Relaxed point defects in NdCoAl4 (Pmma)

Each is one defect in a periodic cell, named by the atoms that it adds and removes. Nearby atoms may have rearranged, and its site needn't be the most stable one. Unless it was free, the lattice is the bulk crystal's, which may come from another functional.

One interstitial H atom (Al16Co4HNd4, net moment 0.6 μB), relaxed in r2SCAN with the lattice free:
25
Lattice="-0.0805 0 -13.7841 -0.1207 -4.0078 -20.6762 -7.7772 0 -20.7206" pbc="T T T"
Al -7.301 -2.018 -36.554
Al -5.935 -2.007 -34.225
Al -3.451 -2.082 -32.403
Al -7.261 -1.994 -29.662
Al -4.54 -2.006 -29.676
Co -5.899 -0.002 -28.855
Al -2.062 -2.011 -27.848
Al -7.81 -0.002 -27.588
Al -5.895 -2.006 -27.333
Al -3.411 -1.93 -25.511
Nd -5.882 -0.002 -24.968
Al -4.499 -2.006 -22.784
Co -5.881 -0.002 -21.986
Al -2.022 -2.001 -20.956
Al -3.94 -0.002 -20.809
Al -7.758 -0.002 -20.702
Al -0.641 -2.02 -18.621
H -3.213 -0.002 -18.311
Nd -5.804 -0.002 -18.091
Nd -1.962 -0.002 -16.382
Al -3.903 -0.002 -13.828
Co -1.992 -0.002 -12.564
Al -0.601 -1.993 -11.729
Nd -1.923 -0.002 -9.535
Co -2.018 -0.002 -5.642
